Relaxed structures from a DFT study of an O vacancy near the interface of Al2O3 on Al0.25Ga0.75N(0001)

They can include metastable forms and reference structures, such as a clean host or a free molecule. Learned potentials proposed many of the starting structures, and made any amorphous part.

A periodic cell (Al71Ga56H4N75O78, charge +2), relaxed in r2SCAN:
284
Lattice="11.4785 0 0 -0.4415 11.47 0 -0.3357 -0.4538 23.5157" pbc="T T T"
N 3.499 0.931 0.028
N 5.61 3.214 0.036
N 2.569 4.016 0.121
N 10.993 4.81 0.145
N 7.895 5.524 0.073
N 0.815 10.137 0.077
N 0.375 1.707 0.219
N 8.761 2.417 0.192
N 4.736 6.328 0.184
N 6.933 8.627 0.17
N 3.953 9.373 0.22
N 6.55 0.197 0.32
N 1.756 7.108 0.266
N 10.071 7.865 0.312
N 9.127 10.933 0.358
Al 5.197 1.487 0.742
Ga 7.395 3.748 0.714
Ga 2.187 2.212 0.758
Ga 10.506 3.026 0.793
Ga 4.351 4.507 0.776
Ga 1.261 5.28 0.821
Ga 9.614 6.027 0.831
Ga 6.566 6.793 0.773
Al 3.506 7.609 0.833
Ga 2.579 10.652 0.78
Ga 10.965 11.367 0.839
Al 8.298 0.735 0.908
Ga 0.377 8.379 0.856
Ga 8.684 9.098 0.909
Al 5.674 9.866 0.852
N 5.18 1.409 2.674
N 2.164 2.183 2.716
N 10.53 2.981 2.732
N 7.41 3.739 2.695
N 4.331 4.504 2.724
N 6.537 6.81 2.726
N 3.411 7.576 2.72
N 5.667 9.904 2.738
N 2.564 10.683 2.727
N 8.247 0.691 2.778
N 1.26 5.316 2.763
N 9.63 6.025 2.773
N 0.407 8.319 2.792
N 8.734 9.094 2.82
N 10.957 11.383 2.771
Al 6.507 0.19 3.349
Al 3.454 0.944 3.349
Ga 5.65 3.206 3.331
Ga 0.376 1.707 3.377
Ga 8.745 2.482 3.369
Ga 2.565 3.989 3.356
Ga 10.969 4.759 3.394
Ga 7.845 5.516 3.363
Ga 4.765 6.299 3.35
Al 1.699 7.058 3.376
Ga 10.083 7.817 3.392
Ga 6.956 8.589 3.407
Ga 3.882 9.374 3.354
Ga 0.82 10.124 3.407
Ga 9.169 10.895 3.405
N 6.519 0.169 5.248
N 3.411 0.892 5.261
N 0.319 1.718 5.328
N 8.785 2.47 5.323
N 5.648 3.208 5.285
N 2.551 3.974 5.304
N 10.936 4.703 5.349
N 7.816 5.539 5.314
N 4.8 6.311 5.306
N 1.672 7.033 5.272
N 10.042 7.833 5.339
N 3.846 9.382 5.302
N 0.833 10.121 5.35
N 6.989 8.557 5.358
N 9.173 10.832 5.355
Ga 8.282 0.671 5.928
Ga 5.18 1.421 5.909
Ga 2.106 2.187 5.948
Al 10.507 2.953 5.948
Ga 7.418 3.727 5.919
Ga 4.327 4.504 5.893
Ga 9.611 6.019 5.921
Al 6.533 6.798 5.908
Ga 3.434 7.575 5.915
Ga 0.355 8.318 5.938
Al 8.735 9.075 5.928
Ga 5.634 9.86 5.928
Al 2.559 10.625 5.929
Ga -0.085 -0.091 5.96
Ga 1.231 5.254 5.951
N 4.272 4.478 7.837
N 6.532 6.782 7.797
N 8.749 9.069 7.824
N 2.574 10.586 7.83
N -0.06 -0.072 7.92
N 8.274 0.682 7.891
N 5.159 1.422 7.863
N 2.06 2.21 7.928
N 10.491 2.889 7.858
N 7.434 3.675 7.875
N 1.254 5.213 7.93
N 9.616 5.99 7.867
N 3.43 7.603 7.867
N 0.35 8.294 7.89
N 5.581 9.85 7.887
Ga 5.623 3.212 8.437
Ga 4.754 6.285 8.412
Ga 6.962 8.585 8.437
Ga 6.492 0.169 8.519
Ga 3.395 0.899 8.511
Al 0.325 1.675 8.518
Al 8.744 2.423 8.454
Al 2.572 3.954 8.472
Ga 10.913 4.7 8.491
Ga 7.836 5.495 8.457
Ga 1.685 7.037 8.511
Ga 10.057 7.771 8.493
Al 3.846 9.345 8.486
Ga 0.815 10.074 8.518
Ga 9.186 10.857 8.474
N 8.762 2.424 10.349
N 4.759 6.256 10.33
N 5.59 3.232 10.382
N 2.643 3.96 10.386
N 7.807 5.481 10.416
N 6.939 8.636 10.381
N 3.83 9.358 10.392
N 9.2 10.835 10.42
N 6.436 0.163 10.505
N 3.352 0.858 10.49
N 0.28 1.667 10.47
N 10.882 4.663 10.473
N 1.689 7.007 10.501
N 10.056 7.721 10.452
N 0.851 10.02 10.49
Ga 7.39 3.66 10.892
Ga 1.234 5.181 10.884
Ga 2.067 2.207 11.028
Al 10.438 2.908 11.019
Al 4.372 4.541 10.967
Ga 6.497 6.805 10.95
Ga 3.491 7.536 11.046
Ga 8.74 9.065 10.977
Al 5.586 9.836 10.969
Ga -0.072 -0.193 11.083
Ga 8.272 0.632 11.055
Ga 5.091 1.489 11.06
Ga 9.542 5.957 11.131
Ga 0.33 8.234 11.113
Al 2.549 10.57 11.124
H 8.4 0.602 12.581
O 4.769 4.758 12.706
O 1.172 5.013 12.734
O 6.604 7.198 12.749
O 5.313 9.676 12.691
O 7.298 3.217 12.756
O 9.059 8.898 12.825
O 4.603 2.131 12.858
O 1.775 2.408 12.929
O 10.348 3.027 12.878
O 3.836 7.263 12.868
O -0.246 10.729 12.892
O 2.612 10.781 12.95
O 9.016 5.999 12.988
O 0.175 7.886 13.083
Al 5.678 3.43 13.494
Al 8.155 7.562 13.526
Al 0.496 3.56 13.606
Al 8.741 2.831 13.709
Al 5.268 8.104 13.662
Al 0.836 6.394 13.789
Al 10.6 9.297 13.805
Al 4.246 10.601 13.783
Al 3.212 2.335 13.976
Al 3.89 5.753 13.957
Al 1.548 -0.248 14.093
O 5.674 0.348 14.479
O 8.626 1.267 14.582
O -0.355 5.326 14.624
Al 9.395 5.566 14.728
O 2.318 6.262 14.746
O 3.589 3.891 14.805
O 6.865 8.491 14.767
O 0.278 0.821 14.853
O 4.223 9.201 14.874
O 2.894 0.881 15.006
O 8.578 3.988 15.044
O 5.181 6.544 15.005
O 9.247 7.362 15.045
O 0.693 9.746 15.102
O 9.413 10.111 15.07
Al 10.085 0.384 15.19
O 5.982 3.475 15.208
Al 7.075 0.696 15.313
O 0.744 3.308 15.338
Al 7.989 9.382 15.833
Al 6.248 7.413 16.125
Al 0.467 1.845 16.367
Al 4.521 3.93 16.411
Al -0.093 4.659 16.362
O 7.195 10.832 16.441
Al 7.305 3.506 16.474
Al 2.296 6.339 16.507
Al 3.843 9.115 16.553
Al 3.305 0.799 16.738
O 10.26 1.207 16.721
O 9.657 5.544 16.738
O 2.375 8.116 16.735
Al 0.86 9.127 16.738
O 6.922 1.726 16.762
Al 9.528 7.315 16.945
O 0.698 6.031 17.023
O 7.804 7.961 16.992
O 10.659 8.713 17.204
O 3.755 10.768 17.249
O 3.983 2.36 17.27
O 3.363 5.177 17.31
O 5.114 8.077 17.287
O 1.614 0.905 17.432
O 6.053 4.522 17.39
O -0.111 3.269 17.543
O 8.585 3.576 17.787
Al 7.288 0.423 17.875
Al 9.739 2.288 18.005
O 1.488 9.774 18.331
Al 9.099 5.146 18.573
O 8.602 1.063 18.761
O 9.691 6.998 18.784
Al 10.25 9.179 18.921
Al 1.514 -0.094 19.023
Al 4.995 7.677 19.028
O 5.869 10.881 18.991
Al 3.609 2.401 19.07
O -0.62 10.877 19.114
O 2.201 3.538 19.18
Al 5.977 4.678 19.184
Al 2.963 5.254 19.205
O 8.673 9.983 19.202
Al 4.055 10.658 19.204
O 3.327 0.615 19.299
O 3.678 8.835 19.298
Al 0.363 3.372 19.355
O 10.712 4.793 19.412
O 4.679 5.986 19.368
O 1.727 6.568 19.371
O 10.796 1.937 19.474
Al 1.884 8.382 19.515
O 7.628 5.146 19.648
Al -0.178 6.525 19.627
Al 9.932 0.344 19.652
O 5.038 3.228 19.655
Al 7.057 9.754 19.725
O 6.458 8.152 19.788
O 0.058 8.357 19.866
O 1.574 -0.283 20.976
O 3.097 5.029 21.145
O 3.936 10.628 21.144
O 0.602 3.569 21.212
O 9.387 0.537 21.35
O 6.787 1.961 21.286
O 3.445 2.216 21.322
O 1.992 8.654 21.327
O 5.864 4.751 21.446
O 10.79 6.26 21.404
Al 5.359 2.892 21.539
O 9 3.763 21.488
O 7.214 9.778 21.495
Al 3.141 0.421 21.624
Al 7.667 5.099 21.565
O 8.025 6.922 21.593
O 4.806 7.625 21.56
O 10.05 9.231 21.616
Al 6.628 8.067 21.745
Al 0.46 9.594 21.668
Al 8.402 2.046 21.826
Al 2.285 3.58 21.771
Al 10.64 4.463 21.773
Al 4.493 5.86 21.833
Al 3.637 8.984 21.868
Al 9.658 7.477 22
Al 8.757 10.405 22.069
H 0.023 1.23 22.713
H 6.264 -0.257 22.811
H 1.376 6.669 22.76

A periodic cell (Al71Ga56H4N75O78), relaxed in r2SCAN:
284
Lattice="11.4785 0 0 -0.4415 11.47 0 -0.3357 -0.4538 23.5157" pbc="T T T"
N 3.528 0.918 0.027
N 5.627 3.208 0.046
N 0.84 10.112 0.046
N 2.578 4.013 0.11
N 11 4.803 0.127
N 7.905 5.518 0.071
N 0.392 1.697 0.204
N 8.773 2.414 0.183
N 4.753 6.318 0.174
N 6.964 8.625 0.177
N 3.99 9.367 0.236
N 6.569 0.193 0.322
N 1.775 7.1 0.263
N 10.089 7.857 0.323
N 9.144 10.932 0.344
Al 5.212 1.481 0.743
Ga 2.208 2.202 0.736
Ga 7.407 3.744 0.708
Ga 10.52 3.018 0.776
Ga 4.361 4.502 0.764
Ga 1.268 5.272 0.804
Ga 9.625 6.019 0.822
Ga 6.581 6.792 0.766
Al 3.527 7.602 0.823
Ga 0.396 8.374 0.847
Ga 2.596 10.641 0.759
Ga 10.989 11.351 0.809
Al 8.317 0.733 0.899
Ga 8.706 9.1 0.905
Al 5.704 9.86 0.86
N 5.184 1.405 2.676
N 2.165 2.178 2.701
N 10.531 2.975 2.72
N 7.413 3.735 2.694
N 4.33 4.501 2.717
N 6.538 6.807 2.723
N 3.414 7.572 2.712
N 5.675 9.904 2.744
N 2.565 10.68 2.716
N 8.251 0.689 2.772
N 1.258 5.312 2.751
N 9.63 6.02 2.768
N 0.41 8.317 2.786
N 8.739 9.094 2.819
N 10.961 11.378 2.751
Al 3.452 0.941 3.341
Ga 5.648 3.205 3.327
Ga 2.562 3.984 3.344
Ga 4.765 6.295 3.345
Ga 3.882 9.374 3.343
Al 6.512 0.19 3.351
Ga 0.377 1.701 3.366
Ga 8.746 2.479 3.368
Ga 10.966 4.753 3.386
Ga 7.844 5.513 3.36
Al 1.697 7.054 3.365
Ga 10.085 7.813 3.386
Ga 6.961 8.586 3.406
Ga 0.82 10.123 3.399
Ga 9.174 10.895 3.399
N 6.509 0.174 5.249
N 3.395 0.897 5.254
N 0.302 1.716 5.319
N 8.77 2.467 5.324
N 5.632 3.21 5.28
N 2.533 3.971 5.289
N 10.917 4.698 5.337
N 7.801 5.539 5.309
N 4.785 6.308 5.299
N 1.654 7.033 5.257
N 10.026 7.832 5.332
N 3.83 9.388 5.289
N 0.816 10.125 5.341
N 9.159 10.833 5.348
N 6.975 8.556 5.355
Ga 8.27 0.668 5.943
Ga 5.163 1.425 5.912
Ga 7.4 3.727 5.922
Ga 4.303 4.501 5.893
Ga 1.211 5.251 5.941
Ga 9.596 6.017 5.922
Al 6.517 6.797 5.909
Ga 3.416 7.579 5.9
Ga 0.338 8.322 5.935
Al 8.721 9.077 5.929
Ga 5.618 9.862 5.926
Al 2.541 10.631 5.925
Ga 11.373 -0.09 5.966
Ga 2.085 2.189 5.955
Al 10.491 2.951 5.954
N 4.229 4.477 7.831
N 6.503 6.783 7.794
N 3.398 7.613 7.838
N 8.719 9.077 7.819
N 2.542 10.601 7.82
N -0.1 -0.07 7.92
N 8.248 0.678 7.906
N 5.128 1.432 7.86
N 2.019 2.219 7.931
N 10.461 2.886 7.86
N 7.402 3.678 7.872
N 1.216 5.213 7.9
N 9.589 5.989 7.861
N 0.318 8.304 7.877
N 5.55 9.857 7.877
Ga 5.587 3.221 8.449
Ga 4.71 6.29 8.397
Ga 6.933 8.592 8.438
Ga 6.453 0.176 8.53
Ga 3.36 0.915 8.522
Al 0.286 1.667 8.545
Al 8.71 2.427 8.465
Al 2.521 3.97 8.491
Ga 10.888 4.701 8.509
Ga 7.812 5.497 8.468
Ga 1.652 7.031 8.492
Ga 10.024 7.774 8.498
Al 3.81 9.353 8.476
Ga 0.782 10.087 8.525
Ga 9.158 10.847 8.519
N 8.711 2.431 10.35
N 4.688 6.265 10.301
N 5.54 3.255 10.387
N 2.567 3.993 10.4
N 7.768 5.491 10.421
N 1.647 7.008 10.433
N 10.012 7.726 10.435
N 6.891 8.642 10.37
N 3.781 9.373 10.368
N 6.379 0.173 10.508
N 3.302 0.891 10.489
N 0.225 1.642 10.488
N 10.84 4.655 10.472
N 0.815 10.047 10.478
N 9.153 10.81 10.476
Ga 7.345 3.673 10.919
Ga 6.421 6.807 10.904
Al 10.394 2.9 11.04
Al 4.301 4.561 10.972
Ga 1.17 5.227 10.982
Ga 3.416 7.55 11.036
Ga 8.684 9.022 11.039
Al 5.531 9.837 10.971
Ga 8.218 0.637 11.056
Ga 5.032 1.518 11.094
Ga 1.999 2.238 11.054
Ga 0.316 8.246 11.075
Al 2.511 10.593 11.118
Ga 9.518 5.965 11.161
Ga -0.554 11.24 11.178
H 8.308 0.663 12.579
O 4.646 4.801 12.7
O 6.409 7.157 12.69
O 5.245 9.67 12.677
O 7.23 3.243 12.781
O 0.952 5.17 12.806
O 3.68 7.306 12.847
O 4.519 2.195 12.861
O 1.685 2.551 12.911
O 10.27 2.977 12.869
O 0.205 7.952 12.902
O 8.918 8.712 12.885
O 2.589 10.829 12.919
O 8.989 5.978 13.016
O -0.291 10.604 12.984
Al 5.592 3.502 13.509
Al 7.914 7.369 13.536
Al 8.681 2.746 13.705
Al 0.354 3.682 13.664
Al 5.139 8.088 13.685
Al 10.473 9.05 13.827
Al 4.204 10.619 13.774
Al 3.102 2.445 13.973
Al 3.688 5.81 13.951
Al 0.428 6.541 14.005
Al 1.559 -0.263 14.123
O 5.658 0.362 14.44
O 8.609 1.167 14.558
O 10.865 5.082 14.631
O 6.857 8.501 14.721
O 0.282 0.831 14.83
O 3.52 3.984 14.804
O 2.098 6.316 14.774
Al 9.065 5.476 14.87
O 5.012 6.595 14.944
O 4.193 9.224 14.854
O 2.889 0.984 14.972
O 10.596 7.598 15.032
O 8.534 3.777 15.123
O 9.424 10.094 15.059
Al 10.107 0.352 15.171
O 5.904 3.487 15.22
Al 7.05 0.671 15.307
O 1.196 9.984 15.35
O 0.814 3.304 15.361
Al 7.969 9.41 15.797
Al 6.555 7.081 15.885
Al -0.141 4.628 16.34
Al 0.495 1.829 16.355
Al 4.481 3.95 16.39
O 7.148 10.821 16.442
Al 7.262 3.491 16.481
Al 2.238 6.345 16.522
Al 4.035 9.02 16.546
Al 3.318 0.754 16.671
O 10.271 1.207 16.705
O 9.626 5.609 16.733
O 6.904 1.714 16.755
Al 10.014 7.405 16.796
O 8.274 8.014 16.776
O 2.532 8.069 16.899
Al 1.127 9.241 16.863
O 0.617 6.034 17.029
O 3.977 2.342 17.229
O 5.414 7.979 17.163
O 3.827 10.735 17.228
O 3.316 5.169 17.323
O -0.509 8.832 17.348
O 6.009 4.482 17.408
O 1.649 0.901 17.46
O -0.129 3.273 17.545
O 8.576 3.609 17.806
Al 7.281 0.414 17.867
Al 9.726 2.3 17.985
Al 9.113 5.239 18.517
O 1.707 9.834 18.503
O 8.609 1.052 18.74
O 9.857 7.1 18.785
Al 5.159 7.622 18.883
Al 3.628 2.396 18.999
Al 10.306 9.143 18.973
O 5.893 10.865 18.997
Al 1.562 -0.068 19.085
O 2.215 3.523 19.199
Al 5.997 4.659 19.184
Al 2.995 5.248 19.196
Al 4.058 10.612 19.152
O -0.56 10.873 19.182
O 3.385 0.636 19.35
Al 0.356 3.38 19.34
O 3.843 8.758 19.255
O 8.726 9.999 19.254
O 10.714 4.82 19.436
O 4.719 5.981 19.367
O 1.754 6.558 19.38
O 10.785 1.947 19.47
Al 2.026 8.358 19.544
Al 9.951 0.331 19.629
O 7.644 5.201 19.629
O 5.036 3.216 19.654
Al -0.113 6.549 19.663
Al 7.091 9.748 19.718
O 6.546 8.122 19.78
O 0.171 8.412 19.989
O 1.624 -0.285 21.019
O 3.124 5.03 21.143
O 3.983 10.605 21.133
O 0.615 3.566 21.207
O 9.396 0.541 21.34
O 6.791 1.956 21.291
O 2.113 8.623 21.347
O 3.485 2.221 21.384
O 5.889 4.732 21.437
O 10.834 6.268 21.432
Al 5.353 2.875 21.53
O 9.002 3.762 21.48
Al 7.685 5.097 21.544
O 7.216 9.778 21.498
Al 3.199 0.413 21.602
O 8.061 6.907 21.61
O 4.881 7.613 21.599
O 10.048 9.215 21.627
Al 0.516 9.538 21.601
Al 2.305 3.574 21.75
Al 10.649 4.465 21.738
Al 6.67 8.058 21.733
Al 8.412 2.039 21.81
Al 4.528 5.859 21.812
Al 3.732 8.979 21.883
Al 9.686 7.476 22.011
Al 8.771 10.403 22.046
H 0.042 1.219 22.698
H 6.28 -0.267 22.813
H 1.397 6.666 22.758

A periodic cell (Al71Ga56H4N75O78, charge +2), relaxed in r2SCAN:
284
Lattice="11.4785 0 0 -0.4415 11.47 0 -0.3357 -0.4538 23.5157" pbc="T T T"
N 3.484 0.898 0.023
N 5.577 3.189 0.031
N 2.526 4.007 0.138
N 10.947 4.798 0.134
N 7.84 5.499 0.059
N 0.793 10.11 0.087
N 0.349 1.69 0.209
N 8.717 2.401 0.16
N 4.708 6.297 0.207
N 6.909 8.593 0.179
N 3.932 9.333 0.245
N 6.529 0.17 0.316
N 1.726 7.088 0.279
N 10.036 7.848 0.318
N 9.107 10.921 0.35
Al 5.171 1.466 0.734
Ga 2.173 2.186 0.743
Ga 7.348 3.725 0.7
Ga 10.47 3.008 0.768
Ga 4.32 4.469 0.781
Ga 1.218 5.263 0.824
Ga 9.566 6.007 0.82
Ga 6.537 6.766 0.789
Ga 2.562 10.635 0.778
Ga 10.947 11.352 0.833
Al 8.274 0.722 0.894
Al 3.477 7.58 0.852
Ga 0.348 8.36 0.861
Ga 8.659 9.089 0.909
Al 5.653 9.841 0.858
N 5.169 1.4 2.675
N 2.151 2.174 2.711
N 10.513 2.974 2.715
N 7.395 3.732 2.691
N 4.315 4.495 2.733
N 6.522 6.803 2.739
N 3.395 7.565 2.736
N 5.656 9.896 2.744
N 2.552 10.675 2.732
N 8.236 0.687 2.769
N 1.239 5.31 2.769
N 9.609 6.019 2.768
N 0.391 8.312 2.799
N 8.721 9.093 2.822
N 10.945 11.378 2.768
Al 6.498 0.186 3.345
Al 3.443 0.938 3.345
Ga 5.638 3.197 3.328
Ga 0.364 1.705 3.366
Ga 8.732 2.479 3.36
Ga 2.548 3.981 3.352
Ga 10.949 4.752 3.385
Ga 7.83 5.507 3.364
Ga 4.75 6.29 3.357
Al 1.682 7.052 3.381
Ga 10.068 7.812 3.389
Ga 6.947 8.586 3.41
Ga 3.869 9.368 3.355
Ga 0.808 10.121 3.405
Ga 9.159 10.896 3.4
N 6.524 0.179 5.247
N 3.41 0.9 5.263
N 0.319 1.727 5.324
N 8.789 2.479 5.319
N 5.65 3.216 5.287
N 2.55 3.981 5.305
N 10.935 4.71 5.346
N 7.817 5.547 5.319
N 4.801 6.32 5.314
N 1.673 7.041 5.28
N 10.042 7.843 5.341
N 3.846 9.39 5.308
N 6.993 8.568 5.363
N 0.833 10.131 5.353
N 9.177 10.844 5.354
Ga 8.288 0.685 5.924
Ga 5.181 1.43 5.903
Ga 2.106 2.196 5.946
Al 10.51 2.963 5.945
Ga 7.422 3.734 5.915
Ga 4.327 4.512 5.889
Ga 1.231 5.261 5.949
Ga 9.614 6.029 5.917
Al 6.536 6.811 5.907
Ga 3.436 7.586 5.918
Ga 0.357 8.33 5.936
Al 8.74 9.091 5.928
Ga 5.637 9.871 5.923
Al 2.56 10.635 5.93
Ga -0.083 -0.077 5.961
N 4.286 4.503 7.835
N 6.548 6.813 7.798
N 8.768 9.105 7.829
N 2.585 10.607 7.837
N -0.043 -0.043 7.929
N 8.295 0.711 7.89
N 5.171 1.442 7.859
N 2.073 2.232 7.932
N 10.509 2.911 7.86
N 7.452 3.698 7.875
N 1.27 5.233 7.935
N 9.636 6.015 7.866
N 3.448 7.627 7.877
N 0.37 8.318 7.892
N 5.597 9.877 7.882
Ga 5.637 3.234 8.423
Ga 7.854 5.524 8.442
Ga 4.774 6.306 8.407
Ga 6.98 8.62 8.432
Ga 6.516 0.197 8.504
Ga 3.407 0.922 8.508
Al 0.342 1.704 8.533
Al 8.765 2.45 8.46
Al 2.59 3.975 8.472
Ga 10.93 4.72 8.491
Ga 1.702 7.057 8.509
Ga 10.077 7.801 8.482
Al 3.868 9.375 8.484
Ga 0.826 10.099 8.526
Ga 9.205 10.894 8.486
N 4.798 6.287 10.335
N 8.797 2.468 10.357
N 5.612 3.261 10.365
N 2.677 3.987 10.391
N 7.837 5.53 10.399
N 10.091 7.769 10.439
N 6.971 8.695 10.379
N 3.871 9.402 10.399
N 9.232 10.899 10.443
N 6.479 0.207 10.485
N 3.376 0.887 10.493
N 0.312 1.713 10.499
N 10.91 4.698 10.477
N 1.727 7.034 10.509
N 0.871 10.051 10.504
Ga 7.412 3.712 10.872
Ga 1.265 5.203 10.886
Ga 6.541 6.858 10.933
Ga 5.129 1.513 11.024
Ga 2.102 2.24 11.046
Al 4.41 4.567 10.96
Ga 3.533 7.58 11.015
Ga 8.784 9.119 10.967
Al 5.622 9.902 10.969
Ga -0.033 -0.146 11.123
Ga 8.299 0.69 11.071
Al 10.464 2.952 11.058
Ga 9.577 6.008 11.095
Ga 0.365 8.261 11.118
Al 2.571 10.6 11.125
H 8.354 0.7 12.618
O 7.314 3.335 12.709
O 4.81 4.755 12.712
O 1.219 5.01 12.733
O 6.689 7.31 12.722
O 5.38 9.844 12.721
O 3.964 7.379 12.84
O 9.158 8.994 12.812
O 4.715 2.026 12.868
O 10.374 3.062 12.93
O 9.102 6.13 12.941
O -0.174 10.837 12.945
O 2.635 10.781 12.946
O 1.865 2.438 12.983
O 0.261 7.911 13.093
Al 8.241 7.673 13.502
Al 5.696 3.373 13.557
Al 5.393 8.239 13.636
Al 8.704 2.911 13.731
Al 0.552 3.576 13.668
Al 0.926 6.4 13.777
Al 10.696 9.365 13.826
Al 4.21 10.621 13.818
Al 4.07 5.914 13.886
Al 3.312 2.246 13.989
Al 1.635 -0.204 14.178
O -0.295 5.326 14.601
Al 9.487 5.702 14.649
O 8.709 1.386 14.701
O 2.461 6.2 14.708
O 6.949 8.607 14.738
O 5.516 0.297 14.83
O 4.093 3.706 14.808
O 8.56 4.229 14.948
O 4.275 9.189 14.879
O 3.061 0.816 15.035
O 0.429 0.867 15.01
O 5.353 6.58 14.965
O 9.336 7.453 15.032
O 6.557 2.778 15.051
O 0.74 9.748 15.102
O 9.515 10.194 15.059
Al 10.185 0.463 15.251
Al 7.035 0.973 15.397
O 0.885 3.373 15.416
Al 8.077 9.506 15.808
Al 6.333 7.528 16.097
Al 4.498 0.793 16.342
Al 7.384 3.75 16.304
Al -0.086 4.717 16.368
O 7.308 10.957 16.388
Al 0.591 1.916 16.544
Al 2.293 6.391 16.472
Al 4.321 3.946 16.567
Al 3.894 9.106 16.574
O 9.643 5.593 16.741
O 2.406 8.148 16.714
O 10.364 1.209 16.806
Al 0.888 9.163 16.752
O 0.66 6.173 16.898
O 6.215 1.326 17.015
Al 9.568 7.37 16.957
O 7.861 8.065 16.96
O 3.873 2.33 17.114
O 5.97 4.469 17.18
O 10.681 8.77 17.226
O 3.245 5.165 17.295
O 5.15 8.036 17.277
O 3.898 10.723 17.296
O -0.211 3.369 17.545
O 8.503 3.564 17.652
Al 7.198 0.251 17.925
O 1.55 1.323 17.961
Al 9.671 2.301 17.978
O 1.485 9.822 18.335
Al 9.066 5.169 18.549
O 8.514 1.061 18.66
Al 3.28 2.255 18.796
O 9.668 7.014 18.789
Al 10.273 9.247 18.934
Al 4.985 7.624 19.02
Al 1.516 -0.06 19.103
Al 5.871 4.576 19.108
O 5.89 10.697 19.072
O 2.098 3.598 19.181
O 8.66 9.981 19.163
O -0.643 10.932 19.177
Al 2.909 5.226 19.272
O 4.629 5.933 19.28
O 1.675 6.562 19.345
O 3.663 8.78 19.278
Al 4.073 10.605 19.25
Al 0.286 3.357 19.358
O 10.643 4.81 19.441
O 3.388 0.549 19.47
O 10.591 2.031 19.508
O 4.782 3.206 19.504
O 7.536 5.075 19.545
Al 1.872 8.379 19.518
Al 9.847 0.376 19.613
Al -0.218 6.543 19.657
Al 7.096 9.6 19.735
O 6.468 8.014 19.792
O 0.05 8.379 19.87
O 1.562 -0.315 21.02
O 6.709 2.005 21.204
O 0.548 3.544 21.221
O 3.037 5.04 21.174
O 3.96 10.544 21.196
O 9.274 0.511 21.31
O 1.979 8.614 21.335
O 3.402 2.221 21.428
Al 5.221 2.852 21.444
O 5.785 4.697 21.378
O 10.78 6.265 21.422
O 8.936 3.76 21.47
Al 7.593 5.043 21.531
O 7.236 9.666 21.494
Al 3.165 0.398 21.575
O 8.005 6.844 21.581
O 4.782 7.566 21.559
O 10.029 9.206 21.617
Al 0.448 9.567 21.68
Al 8.318 2.036 21.788
Al 2.234 3.562 21.785
Al 10.588 4.455 21.756
Al 6.606 7.988 21.764
Al 4.453 5.817 21.869
Al 3.619 8.93 21.9
Al 9.621 7.455 22.009
Al 8.738 10.385 22.059
H 0.01 1.21 22.703
H 6.223 -0.298 22.806
H 1.352 6.652 22.773
